Relaxed point defects in SnNb8O21 (P2/c)

Each is one defect in a periodic cell, named by the atoms that it adds and removes. Nearby atoms may have rearranged, and its site needn't be the most stable one. Unless it was free, the lattice is the bulk crystal's, which may come from another functional.

O in place of one Nb atom (Nb63O169Sn8, charge -5), loosely relaxed in r2SCAN:
240
Lattice="-0.3398 0 11.1555 -0.1699 -9.7872 5.5777 27.1644 0 -0.1131" pbc="T T T"
O 14.797 -0.38 0.449
Nb 16.435 -1.175 0.943
O 4.785 -0.414 1.11
O 22.217 -0.278 1.477
Nb 10.656 -1.17 1.672
O 3.55 -2.801 1.814
O 8.776 -2.101 1.815
O 25.717 -2.169 2.127
O 12.329 -0.385 2.218
O 20.871 -2.902 2.28
O 15.93 -2.214 2.404
O 24.5 -4.519 2.678
Nb 22.614 -3.607 2.819
Nb 4.44 -1.262 2.789
O 2.491 -0.353 2.84
O 11.126 -2.669 3.036
O 19.522 -5.167 3.093
O 19.528 -0.273 3.095
O 14.704 -4.526 3.242
O 6.193 -2.06 3.177
O 1.14 -2.728 3.389
O 9.798 -5.22 3.537
O 9.798 -0.343 3.528
Nb 7.845 -6.165 3.619
Nb 25.339 -6.052 3.626
O 18.282 -2.799 3.62
Nb 7.846 -1.268 3.649
Nb 25.397 -1.151 3.645
Nb 16.339 -3.728 3.723
O 23.36 -2.082 3.722
Sn 13.401 -6.048 4.046
O 27.024 -5.355 4.089
O 4.744 -4.686 4.102
Sn 13.44 -1.142 4.073
O -0.099 -0.499 4.173
O 22.132 -4.611 4.266
Nb 10.579 -3.712 4.474
O 8.686 -7.671 4.618
O 3.491 -7.02 4.622
Nb 19.084 -6.17 4.556
O 8.69 -2.774 4.622
O 3.538 -2.087 4.567
Nb 19.096 -1.279 4.556
Nb 1.587 -6.243 4.679
O 17.162 -5.247 4.692
O 17.168 -0.349 4.691
Nb 1.757 -1.264 4.769
O 25.638 -7.61 4.921
O 25.641 -2.725 4.919
O 12.249 -4.506 5
O 20.785 -6.887 5.062
O 7.446 -5.141 5.1
O 20.799 -1.981 5.064
O 7.393 -0.255 5.101
O 15.845 -7.585 5.193
O 15.846 -2.689 5.19
Nb 4.287 -8.643 5.515
O 24.407 -5.255 5.463
O 24.432 -0.36 5.457
O 2.34 -9.425 5.604
Nb 22.51 -6.155 5.595
O 2.346 -4.599 5.632
Nb 22.537 -1.255 5.593
O 11.057 -7.104 5.819
Nb 4.291 -3.986 5.767
O 11.051 -2.227 5.832
O 19.441 -9.522 5.882
O 19.436 -4.629 5.882
O 6.023 -7.835 5.997
O 14.624 -5.278 6.041
O 6.015 -2.964 6.032
O 14.629 -0.385 6.021
O 1.083 -7.085 6.215
O 1.12 -2.245 6.174
O 9.72 -9.436 6.32
O 9.722 -4.554 6.311
Nb 25.244 -8.605 6.411
Nb 7.729 -8.524 6.421
O 18.199 -7 6.407
Nb 25.239 -3.718 6.407
Nb 7.725 -3.613 6.418
O 18.196 -2.106 6.406
O 23.279 -7.697 6.504
Nb 16.263 -6.068 6.517
O 23.277 -2.803 6.506
Nb 16.27 -1.181 6.517
O 4.746 -0.391 6.732
O 26.929 -9.323 6.899
Sn 13.35 -8.646 6.864
O 26.904 -4.462 6.879
Sn 13.34 -3.756 6.868
O 4.641 -5.332 6.96
O 22.034 -5.172 7.051
O 22.055 -0.275 7.051
Nb 10.477 -6.076 7.245
Nb 10.465 -1.158 7.245
Nb 19.014 -8.52 7.347
O 3.379 -7.726 7.313
Nb 19.008 -3.63 7.349
O 8.601 -7.003 7.39
O 3.401 -2.855 7.362
O 8.587 -2.092 7.392
O 17.085 -9.444 7.48
O 17.076 -4.549 7.483
Nb 1.512 -3.765 7.515
Nb 1.508 -8.601 7.572
O 25.552 -7.061 7.703
O 25.56 -2.174 7.705
O 12.152 -5.283 7.792
O 20.702 -2.904 7.848
O 12.165 -0.4 7.79
O 7.357 -9.539 7.903
O 20.712 -7.804 7.852
O 7.379 -4.622 7.905
O 15.765 -7.11 7.98
O 15.76 -2.215 7.978
O 24.305 -4.53 8.244
Nb 4.198 -1.19 8.163
O 24.337 -9.417 8.257
Nb 22.451 -8.52 8.391
O 2.265 -5.289 8.388
Nb 22.437 -3.626 8.391
O 2.289 -0.377 8.399
O 10.952 -7.572 8.613
O 10.971 -2.683 8.612
O 6.042 -6.871 8.7
Nb 4.117 -6.507 8.684
O 19.352 -5.165 8.673
O 19.354 -0.272 8.67
O 14.547 -9.416 8.805
O 14.526 -4.512 8.823
O 5.938 -1.995 8.797
O 1.048 -7.606 9.022
O 1.038 -2.741 8.966
O 9.639 -5.239 9.101
O 9.647 -0.336 9.096
O 4.77 -9.448 9.247
O 18.113 -7.692 9.199
Nb 7.678 -6.143 9.217
Nb 25.157 -6.072 9.203
O 18.109 -2.796 9.197
Nb 7.594 -1.201 9.151
Nb 25.159 -1.172 9.187
Nb 16.183 -8.613 9.308
O 23.18 -6.969 9.296
Nb 16.173 -3.727 9.308
O 23.192 -2.075 9.29
O 26.795 -5.265 9.603
O 4.589 -4.638 9.621
Sn 13.243 -1.149 9.644
O 4.176 -8.308 9.747
Sn 13.219 -6.021 9.659
O 26.835 -0.461 9.672
O 21.963 -9.498 9.846
O 21.95 -4.6 9.846
Nb 10.352 -3.684 10.032
Nb 10.404 -8.615 10.054
Nb 18.926 -6.17 10.14
Nb 18.919 -1.275 10.133
O 8.527 -7.671 10.199
O 8.514 -2.756 10.183
O 3.293 -2.098 10.193
O 16.988 -5.245 10.271
Nb 1.423 -1.212 10.294
O 16.995 -0.35 10.269
O 3.157 -6.573 10.366
Nb 1.362 -6.024 10.396
O 25.488 -7.594 10.494
O 25.459 -2.705 10.492
O 12.095 -9.386 10.563
O 20.621 -6.873 10.645
O 12.042 -4.491 10.591
O 20.619 -1.987 10.64
O 7.268 -5.097 10.665
O 7.266 -0.252 10.712
O 15.671 -7.582 10.77
O 15.68 -2.687 10.77
O 24.238 -5.24 11.049
O 24.241 -0.352 11.042
Nb 4.095 -3.628 11.051
Nb 22.362 -6.147 11.191
O 2.127 -4.395 11.214
Nb 22.35 -1.261 11.176
O 1.941 -9.45 11.264
O 10.892 -7.098 11.393
O 10.888 -2.2 11.4
O 19.269 -9.522 11.46
O 19.263 -4.626 11.461
O 6.024 -7.522 11.645
O 14.441 -5.276 11.613
O 5.858 -2.898 11.567
O 0.908 -2.105 11.783
O 9.608 -9.454 11.869
Nb 7.454 -8.459 11.935
O 0.828 -6.967 11.864
O 9.535 -4.543 11.896
Nb 25.11 -8.605 12.005
O 18.022 -6.998 11.983
Nb 25.095 -3.693 11.998
Nb 7.56 -3.592 11.989
O 18.026 -2.104 11.986
O 23.094 -7.693 12.089
Nb 16.086 -6.064 12.093
O 23.095 -2.803 12.083
Sn 13.175 -8.655 12.447
O 4.445 -5.116 12.427
O 26.78 -4.414 12.425
Sn 13.129 -3.76 12.432
O 26.734 -9.293 12.519
O 21.873 -5.168 12.641
Nb 10.277 -6.083 12.818
Nb 18.833 -8.521 12.922
Nb 18.838 -3.624 12.928
Nb 1.492 -8.57 12.99
O 8.469 -6.996 13.016
O 16.909 -9.445 13.058
O 3.181 -7.651 13.125
O 16.906 -4.549 13.059
Nb 1.383 -3.675 13.123
O 25.366 -7.038 13.285
O 20.527 -7.798 13.434
O 11.966 -5.282 13.388
O 7.139 -9.504 13.519
O 7.176 -4.642 13.453
O 15.592 -7.11 13.555
O 24.153 -9.418 13.827
Nb 4.058 -6.129 13.893
Nb 22.264 -8.509 13.963
O 2.114 -5.244 14.024
O 10.817 -7.565 14.203
O 14.367 -9.417 14.388
O 5.804 -6.882 14.389
O 0.825 -7.673 14.566
O 17.937 -7.692 14.775
Nb 16.005 -8.618 14.884
O 23.022 -6.974 14.876
O 4.416 -9.481 15.121
O 21.791 -9.502 15.416
Nb 10.225 -8.612 15.612
O 11.902 -9.397 16.159

O in place of one Nb atom (Nb63O169Sn8, charge -2, atomic moments summing to 0.9 μB), loosely relaxed in r2SCAN:
240
Lattice="-0.3398 0 11.1555 -0.1699 -9.7872 5.5777 27.1644 0 -0.1131" pbc="T T T"
O 14.766 -0.366 0.478
Nb 16.417 -1.198 0.913
O 4.811 -0.257 1.235
O 22.239 -0.286 1.454
O 3.571 -2.792 1.784
O 8.684 -2.08 1.798
Nb 10.583 -1.265 1.759
O 25.749 -2.174 2.104
O 20.881 -2.919 2.265
O 12.269 -0.425 2.263
O 15.945 -2.226 2.384
O 24.516 -4.54 2.653
Nb 4.38 -1.254 2.711
Nb 22.592 -3.629 2.777
O 2.45 -0.342 2.828
O 19.55 -5.182 3.08
O 11.012 -2.638 3.092
O 19.523 -0.286 3.086
O 14.712 -4.517 3.19
O 6.066 -1.984 3.203
O 1.215 -2.714 3.378
O 9.694 -0.284 3.526
Nb 25.325 -6.075 3.576
O 9.731 -5.23 3.569
O 18.282 -2.812 3.609
Nb 25.323 -1.183 3.575
Nb 7.815 -6.124 3.72
Nb 16.338 -3.742 3.714
O 23.389 -2.091 3.694
Nb 7.793 -1.213 3.691
O 4.73 -4.61 4.031
Sn 13.418 -6.071 4.053
O 27.031 -5.354 4.075
Sn 13.342 -1.159 4.147
O 27.03 -0.462 4.075
O 22.158 -4.623 4.246
Nb 19.078 -6.178 4.529
Nb 19.069 -1.291 4.54
O 3.498 -6.967 4.576
Nb 10.511 -3.765 4.604
O 8.61 -2.706 4.553
O 3.496 -2.069 4.575
O 8.749 -7.59 4.712
Nb 1.606 -6.046 4.714
O 17.186 -5.262 4.666
Nb 1.6 -1.168 4.71
O 17.152 -0.368 4.669
O 25.665 -7.622 4.895
O 12.252 -4.488 4.931
O 25.665 -2.727 4.895
O 20.797 -1.999 5.05
O 20.802 -6.895 5.058
O 15.843 -7.605 5.175
O 7.336 -5.15 5.167
O 15.834 -2.698 5.176
O 7.343 -0.216 5.159
O 24.436 -5.262 5.443
O 24.433 -0.368 5.442
Nb 4.341 -8.496 5.512
Nb 4.366 -3.592 5.518
O 2.366 -9.41 5.615
Nb 22.507 -6.169 5.564
O 2.367 -4.514 5.62
Nb 22.506 -1.275 5.563
O 11.078 -2.175 5.82
O 19.437 -9.541 5.872
O 14.672 -5.268 5.933
O 19.44 -4.645 5.88
O 6.047 -2.869 5.944
O 6.04 -7.783 5.957
O 11.77 -7.085 5.968
O 14.612 -0.389 6.033
O 1.134 -7.044 6.167
O 9.587 -4.324 6.235
O 1.133 -2.15 6.168
O 9.715 -9.36 6.377
Nb 25.23 -8.619 6.361
O 18.192 -7.017 6.394
Nb 25.231 -3.721 6.363
O 18.192 -2.123 6.392
Nb 7.803 -8.466 6.534
O 23.306 -7.708 6.486
Nb 16.265 -6.109 6.495
Nb 7.825 -3.631 6.516
O 23.303 -2.814 6.485
Nb 16.25 -1.194 6.5
O 4.66 -5.135 6.821
Sn 13.37 -3.778 6.768
O 4.649 -0.255 6.814
O 26.949 -9.314 6.868
Sn 13.231 -8.733 6.944
O 11.239 -6.169 6.908
O 26.945 -4.422 6.869
O 22.072 -5.179 7.033
O 22.072 -0.286 7.032
Nb 18.982 -8.552 7.326
Nb 18.976 -3.65 7.334
Nb 10.488 -1.183 7.262
O 3.427 -7.684 7.361
O 3.42 -2.786 7.355
O 8.561 -2.039 7.443
O 17.067 -9.459 7.468
Nb 1.511 -8.583 7.485
O 8.399 -7.018 7.518
O 17.073 -4.579 7.475
Nb 1.51 -3.703 7.49
O 12.343 -5.525 7.569
O 25.579 -7.066 7.683
O 25.578 -2.173 7.684
O 20.703 -7.821 7.843
O 20.701 -2.923 7.845
O 7.237 -9.545 7.898
O 15.713 -7.135 7.949
O 12.108 -0.357 7.894
O 7.277 -4.556 7.989
O 15.746 -2.251 7.953
O 24.347 -9.432 8.23
O 24.345 -4.537 8.23
Nb 4.258 -6.148 8.3
Nb 4.204 -1.235 8.285
Nb 22.42 -8.525 8.351
O 2.283 -5.235 8.411
Nb 22.417 -3.63 8.352
O 2.282 -0.343 8.404
O 10.906 -2.688 8.589
O 19.361 -5.185 8.661
O 19.364 -0.294 8.66
O 14.457 -9.387 8.831
O 11.286 -7.698 8.815
O 5.931 -6.819 8.824
O 14.477 -4.558 8.772
O 5.904 -1.984 8.797
O 1.058 -2.705 8.948
O 1.056 -7.601 8.951
O 18.086 -7.699 9.18
Nb 7.769 -6.121 9.24
Nb 25.142 -6.078 9.15
O 18.088 -2.816 9.184
Nb 25.144 -1.186 9.154
O 9.612 -0.315 9.163
Nb 16.145 -8.637 9.284
O 23.216 -6.984 9.271
O 9.535 -5.203 9.283
Nb 16.106 -3.767 9.272
O 23.214 -2.091 9.272
Nb 7.626 -1.268 9.272
O 4.561 -9.486 9.602
Sn 13.124 -6.164 9.643
O 4.549 -4.583 9.605
O 26.851 -5.349 9.655
Sn 13.225 -1.148 9.692
O 26.849 -0.456 9.655
O 21.986 -9.517 9.82
O 21.984 -4.624 9.821
Nb 10.382 -8.573 10.064
O 3.33 -6.956 10.15
Nb 18.892 -6.183 10.112
Nb 10.375 -3.716 10.057
Nb 18.886 -1.301 10.102
O 8.46 -2.767 10.222
O 3.32 -2.064 10.156
O 8.489 -7.659 10.256
Nb 1.418 -6.051 10.271
O 16.989 -5.258 10.251
Nb 1.415 -1.158 10.288
O 16.997 -0.368 10.255
O 25.495 -7.62 10.471
O 12.039 -4.535 10.544
O 25.493 -2.73 10.471
O 20.622 -6.894 10.626
O 20.619 -2.001 10.632
O 11.972 -9.513 10.748
O 15.643 -2.692 10.735
O 7.242 -0.234 10.7
O 15.688 -7.594 10.753
O 7.197 -5.155 10.761
O 24.259 -5.263 11.021
O 24.261 -0.369 11.021
Nb 4.143 -8.491 11.074
Nb 22.329 -6.17 11.141
Nb 4.13 -3.601 11.079
Nb 22.325 -1.278 11.139
O 2.207 -9.406 11.193
O 2.199 -4.514 11.195
O 19.268 -9.537 11.446
O 19.274 -4.637 11.441
O 10.819 -2.195 11.414
O 10.834 -7.126 11.491
O 5.841 -7.777 11.593
O 14.463 -5.271 11.62
O 5.837 -2.878 11.58
O 0.968 -7.046 11.735
O 0.954 -2.158 11.742
Nb 25.059 -8.614 11.939
Nb 25.053 -3.723 11.939
O 9.448 -9.454 11.991
O 18.04 -7.013 11.976
O 9.501 -4.529 11.97
Nb 7.55 -3.668 12.037
O 18.019 -2.122 11.973
Nb 7.575 -8.514 12.082
O 23.134 -7.707 12.061
Nb 16.082 -6.081 12.073
O 23.132 -2.814 12.061
O 26.776 -9.315 12.44
O 4.479 -5.147 12.4
O 26.768 -4.43 12.444
Sn 13.179 -3.767 12.436
Sn 13.135 -8.666 12.463
O 21.899 -5.179 12.61
Nb 18.822 -8.539 12.904
O 3.245 -7.679 12.944
Nb 10.284 -6.061 12.904
Nb 18.817 -3.648 12.899
O 16.919 -9.467 13.044
O 8.379 -6.994 13.034
O 16.928 -4.567 13.048
Nb 1.331 -8.577 13.067
Nb 1.324 -3.699 13.071
O 25.41 -7.068 13.261
O 20.545 -7.816 13.417
O 11.96 -5.27 13.37
O 7.113 -9.497 13.55
O 15.597 -7.135 13.538
O 7.125 -4.612 13.553
O 24.176 -9.432 13.807
Nb 22.257 -8.523 13.934
Nb 4.055 -6.137 13.875
O 2.114 -5.242 13.979
O 10.743 -7.504 14.335
O 14.367 -9.45 14.396
O 5.767 -6.877 14.363
O 0.878 -7.603 14.53
O 17.951 -7.708 14.764
Nb 15.996 -8.631 14.856
O 23.051 -6.985 14.851
O 4.391 -9.495 15.182
O 21.816 -9.518 15.4
Nb 10.175 -8.654 15.703
O 11.889 -9.388 16.227

O in place of one Nb atom (Nb63O169Sn8, charge -4, atomic moments summing to 0.9 μB), loosely relaxed in r2SCAN:
240
Lattice="-0.3398 0 11.1555 -0.1699 -9.7872 5.5777 27.1644 0 -0.1131" pbc="T T T"
O 14.797 -0.371 0.448
Nb 16.434 -1.168 0.945
O 4.759 -0.395 1.171
O 22.218 -0.283 1.479
Nb 10.653 -1.159 1.686
O 3.578 -2.86 1.811
O 8.762 -2.088 1.824
O 25.717 -2.181 2.128
O 12.321 -0.372 2.223
O 20.871 -2.9 2.284
O 15.929 -2.207 2.406
O 24.49 -4.527 2.684
Nb 4.38 -1.37 2.738
Nb 22.601 -3.614 2.823
O 2.545 -0.348 2.863
O 11.118 -2.662 3.04
O 19.523 -5.163 3.094
O 19.53 -0.268 3.096
O 14.705 -4.516 3.238
O 6.159 -2.034 3.174
O 1.18 -2.746 3.354
O 9.788 -5.213 3.543
O 9.788 -0.338 3.539
Nb 7.845 -6.154 3.632
Nb 25.328 -6.058 3.62
O 18.281 -2.792 3.622
Nb 25.383 -1.163 3.635
Nb 16.341 -3.72 3.726
O 23.363 -2.086 3.722
Nb 7.836 -1.252 3.662
Sn 13.407 -6.034 4.062
O 27.023 -5.364 4.097
O 4.733 -4.674 4.065
Sn 13.445 -1.131 4.084
O -0.093 -0.513 4.154
O 22.126 -4.615 4.274
Nb 10.573 -3.702 4.482
O 8.679 -7.663 4.625
O 3.498 -7.026 4.635
Nb 19.081 -6.162 4.556
O 8.674 -2.763 4.617
O 3.53 -2.116 4.569
Nb 19.094 -1.272 4.556
Nb 1.582 -6.223 4.681
O 17.164 -5.24 4.692
O 17.171 -0.342 4.691
Nb 1.726 -1.247 4.762
O 25.645 -7.617 4.925
O 25.639 -2.73 4.918
O 12.239 -4.496 5.004
O 20.782 -6.888 5.066
O 7.435 -5.135 5.108
O 20.797 -1.98 5.069
O 7.406 -0.251 5.123
O 15.843 -7.576 5.194
O 15.845 -2.681 5.191
Nb 4.287 -8.625 5.514
O 24.403 -5.26 5.466
O 24.434 -0.364 5.459
O 2.34 -9.44 5.62
Nb 22.504 -6.16 5.598
O 2.336 -4.589 5.604
Nb 22.532 -1.258 5.594
Nb 4.28 -3.899 5.683
O 11.05 -7.092 5.823
O 11.037 -2.214 5.834
O 19.442 -9.515 5.883
O 19.438 -4.622 5.883
O 6.014 -7.836 6.007
O 14.624 -5.269 6.036
O 6.01 -2.954 6.012
O 14.632 -0.375 6.019
O 1.113 -7.103 6.216
O 1.09 -2.246 6.15
O 9.71 -9.426 6.328
O 9.705 -4.541 6.317
Nb 25.23 -8.61 6.404
Nb 7.736 -8.515 6.434
O 18.197 -6.993 6.411
Nb 25.228 -3.722 6.402
Nb 7.724 -3.606 6.433
O 18.197 -2.099 6.408
O 23.282 -7.706 6.505
Nb 16.262 -6.061 6.519
O 23.277 -2.808 6.509
Nb 16.271 -1.173 6.518
O 4.758 -0.387 6.753
O 26.921 -9.35 6.896
Sn 13.353 -8.636 6.874
O 4.616 -5.279 6.915
O 26.894 -4.467 6.878
Sn 13.346 -3.747 6.88
O 22.037 -5.178 7.057
O 22.06 -0.278 7.056
Nb 19.01 -8.514 7.346
Nb 10.475 -6.064 7.253
Nb 19.005 -3.624 7.348
O 3.383 -2.838 7.34
Nb 10.463 -1.145 7.253
O 3.395 -7.754 7.389
O 8.596 -6.992 7.394
O 8.581 -2.084 7.396
O 17.087 -9.438 7.481
Nb 1.486 -8.627 7.543
O 17.078 -4.542 7.483
Nb 1.493 -3.75 7.495
O 25.553 -7.072 7.705
O 25.558 -2.176 7.707
O 12.145 -5.27 7.796
O 12.161 -0.389 7.793
O 7.36 -9.526 7.914
O 20.714 -7.803 7.855
O 7.365 -4.614 7.912
O 20.703 -2.904 7.854
O 15.763 -7.102 7.981
O 15.759 -2.207 7.979
O 24.308 -4.537 8.249
Nb 4.208 -1.206 8.163
O 24.334 -9.427 8.26
O 2.255 -5.268 8.343
Nb 22.445 -8.523 8.394
Nb 22.431 -3.63 8.393
O 2.29 -0.383 8.418
O 10.945 -7.562 8.616
Nb 4.166 -6.397 8.559
O 10.965 -2.672 8.616
O 6.045 -6.854 8.692
O 19.353 -5.161 8.674
O 19.356 -0.267 8.672
O 14.547 -9.409 8.803
O 14.526 -4.503 8.818
O 5.942 -2 8.8
O 1.019 -7.638 8.992
O 1.035 -2.739 8.962
O 9.626 -5.227 9.107
O 9.636 -0.326 9.102
O 18.111 -7.685 9.199
Nb 7.693 -6.134 9.242
Nb 25.157 -6.076 9.197
O 18.106 -2.789 9.198
Nb 7.595 -1.194 9.166
Nb 25.153 -1.172 9.182
Nb 16.183 -8.607 9.31
O 23.186 -6.976 9.298
Nb 16.173 -3.718 9.309
O 23.198 -2.082 9.296
O 4.949 -9.533 9.351
O 26.815 -5.291 9.607
O 4.609 -4.602 9.57
Sn 13.221 -6.008 9.671
Sn 13.248 -1.137 9.653
O 26.839 -0.477 9.683
O 4.358 -8.449 9.83
O 21.951 -4.608 9.849
O 21.963 -9.502 9.851
Nb 10.354 -3.669 10.043
Nb 10.406 -8.607 10.061
Nb 18.919 -6.162 10.138
Nb 18.913 -1.266 10.132
O 8.531 -7.662 10.204
O 3.188 -6.66 10.19
O 8.508 -2.746 10.19
O 3.296 -2.115 10.208
Nb 1.386 -6.062 10.341
O 16.99 -5.238 10.271
Nb 1.424 -1.227 10.291
O 16.996 -0.343 10.269
O 25.49 -7.598 10.499
O 25.465 -2.718 10.495
O 12.093 -9.377 10.568
O 20.615 -6.878 10.648
O 12.035 -4.481 10.597
O 20.614 -1.988 10.643
O 7.259 -5.088 10.675
O 7.257 -0.245 10.721
O 15.671 -7.573 10.771
O 15.678 -2.678 10.771
O 24.232 -5.247 11.044
Nb 4.116 -3.653 11.035
O 24.24 -0.36 11.043
Nb 22.348 -6.157 11.19
O 2.158 -4.464 11.2
Nb 22.338 -1.263 11.173
O 1.964 -9.47 11.268
O 10.889 -7.087 11.397
O 10.879 -2.189 11.408
O 19.271 -9.514 11.461
O 19.265 -4.619 11.461
O 6.026 -7.528 11.603
O 14.442 -5.265 11.61
O 5.846 -2.897 11.577
O 0.877 -6.993 11.822
O 0.937 -2.16 11.778
O 9.596 -9.438 11.878
O 9.523 -4.533 11.905
Nb 25.105 -8.61 11.999
Nb 7.453 -8.445 11.957
O 18.021 -6.992 11.987
Nb 25.056 -3.697 11.983
Nb 7.565 -3.582 12.005
O 18.024 -2.098 11.988
O 23.1 -7.697 12.093
Nb 16.085 -6.058 12.094
O 23.098 -2.811 12.083
O 4.459 -5.163 12.383
O 26.742 -4.459 12.443
Sn 13.136 -3.75 12.446
O 26.741 -9.29 12.513
Sn 13.18 -8.646 12.456
O 21.872 -5.172 12.643
Nb 10.281 -6.071 12.827
Nb 18.83 -8.515 12.921
Nb 18.833 -3.62 12.926
Nb 1.48 -8.589 13.003
O 8.462 -6.985 13.02
O 16.913 -9.438 13.059
O 3.187 -7.674 13.125
O 16.909 -4.542 13.059
Nb 1.318 -3.746 13.089
O 25.37 -7.045 13.288
O 20.531 -7.795 13.437
O 11.961 -5.27 13.392
O 7.126 -9.494 13.528
O 7.166 -4.627 13.465
O 15.589 -7.102 13.557
O 24.157 -9.421 13.831
Nb 4.064 -6.154 13.863
Nb 22.259 -8.511 13.961
O 2.117 -5.271 14.008
O 10.81 -7.556 14.207
O 14.369 -9.409 14.386
O 5.802 -6.881 14.387
O 0.834 -7.667 14.56
O 17.936 -7.685 14.776
Nb 16.005 -8.609 14.886
O 23.027 -6.979 14.881
O 4.413 -9.505 15.153
O 21.794 -9.507 15.419
Nb 10.224 -8.602 15.621
O 11.896 -9.388 16.163
